Relaxed structures: Fd-3m LuRh2(110) on Pnma LaCrO3(001)

1 cell of LuRh2(110) on 1 of LaCrO3(001), with [1-10] along [100]; the film is strained by +4.7% and +4.7% in the plane and −3.5% along its normal. The learned potential PET-MAD placed the film on the substrate, for up to three pairs of terminations. DFT then relaxed up to 6 Å on each side of the interface, with the rest of the substrate held and the rest of the film rigid, and the same atoms of each slab alone.

The interface (14 Cr, 14 La, 10 Lu, 42 O and 20 Rh atoms), relaxed in r2SCAN+rVV10:
100
Lattice="5.47 0 0 0 7.74 0 0 0 44.8" pbc="T T F"
O 1.794 0.043 6.797
O 1.793 3.828 6.797
O 5.209 5.806 7.392
La 2.776 1.939 7.731
La 2.721 5.809 7.721
Cr 0.193 3.94 7.806
Cr 0.194 7.673 7.806
O 5.343 1.934 7.864
O 4.014 4.019 8.976
O 4.016 7.591 8.979
O 1.202 4.15 9.405
O 1.204 7.454 9.403
O 2.621 1.935 10.145
Cr 2.744 0.012 10.533
La 0.065 1.936 10.5
Cr 2.744 3.859 10.534
La 5.336 5.805 10.521
O 2.85 5.805 10.882
O 4.228 0.302 11.787
O 4.228 3.567 11.787
O 1.499 0.288 12.053
O 1.499 3.582 12.053
O 0.043 5.805 12.916
Cr 0 0 13.3
La 2.846 1.935 13.274
Cr 0 3.87 13.3
La 2.624 5.805 13.327
O 5.427 1.935 13.684
O 3.971 4.158 14.548
O 3.971 7.452 14.548
O 1.236 4.158 14.809
O 1.236 7.452 14.809
O 2.692 1.935 15.673
La 5.359 5.805 16.03
Cr 2.735 0 16.057
La 0.111 1.935 16.083
Cr 2.735 3.87 16.057
O 2.778 5.805 16.441
O 4.234 0.288 17.304
O 4.234 3.582 17.304
O 1.499 0.288 17.566
O 1.499 3.582 17.566
O 0.043 5.805 18.429
Cr 0 0 18.813
La 2.846 1.935 18.787
Cr 0 3.87 18.813
La 2.624 5.805 18.839
O 5.427 1.935 19.197
O 3.979 7.448 20.041
O 3.99 4.146 20.085
O 1.238 4.116 20.322
O 1.246 7.467 20.281
O 2.75 1.936 21.213
Cr 2.731 0.006 21.518
La 5.384 5.806 21.527
La 0.07 1.989 21.633
Cr 2.734 3.858 21.585
O 2.728 5.804 21.869
O 4.199 0.2 22.794
O 4.175 3.678 22.917
O 1.463 0.282 22.958
O 1.504 3.595 23.104
O 0.116 5.793 23.946
La 2.692 5.762 24.197
Cr 0.029 7.71 24.234
La 2.801 1.852 24.324
Cr 0.027 3.891 24.486
O 5.403 1.934 24.621
O 1.403 7.724 25.612
O 4.071 7.658 25.558
Lu 0.006 1.283 26.718
Rh 1.396 4.157 26.79
Rh 4.082 4.173 26.782
Lu 2.751 7.149 27.12
Rh 2.752 2.295 27.951
Rh 0.014 5.927 28.081
Rh 1.352 0.316 29.323
Rh 4.152 0.316 29.317
Lu 0.015 3.231 29.3
Lu 2.75 5 29.405
Rh 2.755 2.255 30.502
Rh 0.014 6.084 30.557
Lu 0.019 1.218 31.806
Rh 1.384 4.16 31.804
Rh 4.118 4.157 31.806
Lu 2.751 7.103 31.807
Rh 2.751 2.225 33.066
Rh 0.017 6.091 33.066
Rh 1.386 0.288 34.322
Rh 4.123 0.287 34.32
Lu 0.021 3.218 34.379
Lu 2.758 5.09 34.377
Rh 2.766 2.232 35.568
Rh 0.025 6.067 35.565
Rh 1.388 4.153 36.763
Rh 4.124 4.154 36.765
Lu 0.031 1.284 37
Lu 2.764 7.025 37.002
Rh 2.755 1.909 37.995
Rh 0.025 6.425 37.99

The slab of Pnma LaCrO3(001) alone (14 Cr, 14 La and 42 O atoms), relaxed in r2SCAN+rVV10:
70
Lattice="5.47 0 0 0 7.74 0 0 0 32" pbc="T T F"
O 1.794 0.043 6.744
O 1.793 3.828 6.744
O 5.209 5.806 7.339
La 2.776 1.939 7.678
La 2.721 5.809 7.668
O 5.343 1.934 7.812
Cr 0.193 3.94 7.753
Cr 0.194 7.673 7.753
O 4.014 4.019 8.923
O 4.016 7.591 8.926
O 1.202 4.15 9.352
O 1.204 7.454 9.351
O 2.621 1.935 10.092
La 0.065 1.936 10.447
Cr 2.744 0.012 10.48
Cr 2.744 3.859 10.481
La 5.336 5.805 10.468
O 2.85 5.805 10.829
O 4.228 0.302 11.734
O 4.228 3.567 11.734
O 1.499 0.288 12
O 1.499 3.582 12
O 0.043 5.805 12.864
Cr 0 0 13.247
La 2.846 1.935 13.221
Cr 0 3.87 13.247
La 2.624 5.805 13.274
O 5.427 1.935 13.631
O 3.971 4.158 14.495
O 3.971 7.452 14.495
O 1.236 4.158 14.757
O 1.236 7.452 14.757
O 2.692 1.935 15.62
Cr 2.735 0 16.004
La 0.111 1.935 16.03
Cr 2.735 3.87 16.004
La 5.359 5.805 15.977
O 2.778 5.805 16.388
O 4.234 0.288 17.251
O 4.234 3.582 17.251
O 1.499 0.288 17.513
O 1.499 3.582 17.513
O 0.043 5.805 18.376
La 2.846 1.935 18.734
Cr 0 0 18.76
Cr 0 3.87 18.76
La 2.624 5.805 18.787
O 5.427 1.935 19.144
O 3.944 4.123 19.977
O 3.944 7.487 19.977
O 1.224 4.164 20.28
O 1.224 7.446 20.28
O 2.64 1.935 21.197
La 0.159 1.935 21.528
Cr 2.724 3.887 21.509
La 5.396 5.805 21.549
Cr 2.725 7.724 21.509
O 2.853 5.805 21.868
O 4.3 0.258 22.635
O 4.298 3.611 22.636
O 1.485 0.135 23.063
O 1.483 3.737 23.063
O 5.406 5.806 24.084
Cr 5.265 0.046 24.219
Cr 5.266 3.825 24.217
La 2.784 1.936 24.27
La 2.708 5.806 24.283
O 0.068 1.935 24.513
O 3.642 3.911 25.218
O 3.64 7.701 25.219

The strained slab of Fd-3m LuRh2(110) alone (10 Lu and 20 Rh atoms), relaxed in r2SCAN+rVV10:
30
Lattice="5.47 0 0 0 7.74 0 0 0 24" pbc="T T F"
Lu 0.012 1.304 6.55
Rh 1.381 4.133 6.633
Rh 4.117 4.13 6.634
Lu 2.748 6.958 6.55
Rh 2.746 2.055 7.413
Rh 0.012 6.207 7.413
Rh 1.382 0.259 8.851
Rh 4.117 0.264 8.851
Lu 0.014 3.309 8.887
Lu 2.749 4.955 8.888
Rh 2.749 2.203 10.005
Rh 0.011 6.06 10.007
Lu 0.015 1.19 11.297
Rh 1.38 4.132 11.295
Rh 4.114 4.13 11.297
Lu 2.747 7.075 11.299
Rh 2.747 2.198 12.558
Rh 0.013 6.064 12.557
Rh 1.382 0.26 13.813
Rh 4.118 0.26 13.811
Lu 0.017 3.19 13.871
Lu 2.754 5.063 13.868
Rh 2.762 2.204 15.059
Rh 0.021 6.039 15.056
Rh 1.384 4.125 16.255
Rh 4.12 4.127 16.256
Lu 0.027 1.257 16.491
Lu 2.76 6.997 16.494
Rh 2.75 1.881 17.486
Rh 0.021 6.397 17.482

The slab of Pnma LaCrO3(001) alone (14 Cr, 14 La and 42 O atoms), relaxed in r2SCAN+rVV10:
70
Lattice="5.47 0 0 0 7.74 0 0 0 32" pbc="T T F"
O 1.649 0.004 6.667
O 3.454 3.739 6.683
O 0.12 5.613 7.344
La 2.562 5.69 7.637
La 2.62 1.831 7.716
Cr 5.076 3.85 7.661
Cr 0.14 7.607 7.724
O 0.037 2.012 7.848
O 3.946 7.514 8.607
O 1.419 4.057 9.159
O 4.206 4.102 9.303
O 1.152 7.548 9.363
O 2.765 1.885 10.134
La 0.054 2.004 10.448
Cr 2.708 0.004 10.534
Cr 2.751 3.859 10.512
La 5.424 5.774 10.48
O 2.8 5.841 10.841
O 4.273 0.262 11.685
O 4.188 3.568 11.85
O 1.499 0.288 12.019
O 1.499 3.582 12.019
O 0.043 5.805 12.882
La 2.846 1.935 13.24
Cr 0 0 13.266
Cr 0 3.87 13.266
La 2.624 5.805 13.293
O 5.427 1.935 13.65
O 3.971 4.158 14.513
O 3.971 7.452 14.513
O 1.236 4.158 14.775
O 1.236 7.452 14.775
O 2.692 1.935 15.639
Cr 2.735 0 16.023
La 0.111 1.935 16.049
Cr 2.735 3.87 16.023
La 5.359 5.805 15.996
O 2.778 5.805 16.407
O 4.234 0.288 17.27
O 4.234 3.582 17.27
O 1.499 0.288 17.532
O 1.499 3.582 17.532
O 0.043 5.805 18.395
Cr 0 0 18.779
La 2.846 1.935 18.753
Cr 0 3.87 18.779
La 2.624 5.805 18.805
O 5.427 1.935 19.163
O 3.906 7.499 19.968
O 1.357 4.16 20.144
O 4.09 4.122 20.152
O 1.177 7.485 20.335
O 2.704 1.936 21.222
La 0.026 1.932 21.529
Cr 2.713 3.881 21.529
Cr 2.709 7.732 21.532
La 5.408 5.762 21.564
O 2.747 5.808 21.848
O 4.343 0.148 22.617
O 1.156 3.709 22.687
O 1.54 0.192 23.148
O 3.976 3.689 23.067
O 5.456 5.804 24.124
Cr 5.271 0.043 24.242
La 2.754 1.951 24.345
Cr 0.185 3.826 24.264
La 2.719 5.821 24.259
O 5.434 1.938 24.548
O 3.662 7.691 25.248
O 1.807 3.919 25.266

The strained slab of Fd-3m LuRh2(110) alone (10 Lu and 20 Rh atoms), relaxed in r2SCAN+rVV10:
30
Lattice="5.47 0 0 0 7.74 0 0 0 25.6" pbc="T T F"
Rh 5.366 4.867 6.714
Lu 2.515 4.493 7.779
Lu 5.276 2.476 7.91
Rh 1.129 7.165 8.042
Rh 3.877 7.191 8.031
Rh 2.502 1.479 8.947
Rh 5.188 5.259 9.153
Lu 5.231 0.386 10.299
Rh 1.152 3.343 10.339
Lu 2.497 6.348 10.336
Rh 3.86 3.334 10.351
Rh 2.497 1.396 11.553
Rh 5.275 5.276 11.576
Lu 5.237 2.403 12.807
Lu 2.505 4.258 12.805
Rh 1.134 7.198 12.805
Rh 3.87 7.2 12.803
Rh 5.235 5.229 14.021
Rh 2.506 1.367 14.16
Lu 5.245 0.398 15.304
Rh 1.161 3.352 15.311
Rh 3.848 3.351 15.313
Lu 2.506 6.322 15.283
Rh 5.248 5.307 16.477
Rh 2.502 1.496 16.765
Rh 1.134 7.19 17.637
Rh 3.877 7.192 17.633
Lu 5.239 2.469 17.727
Lu 2.509 4.528 17.87
Rh 5.237 4.947 18.914
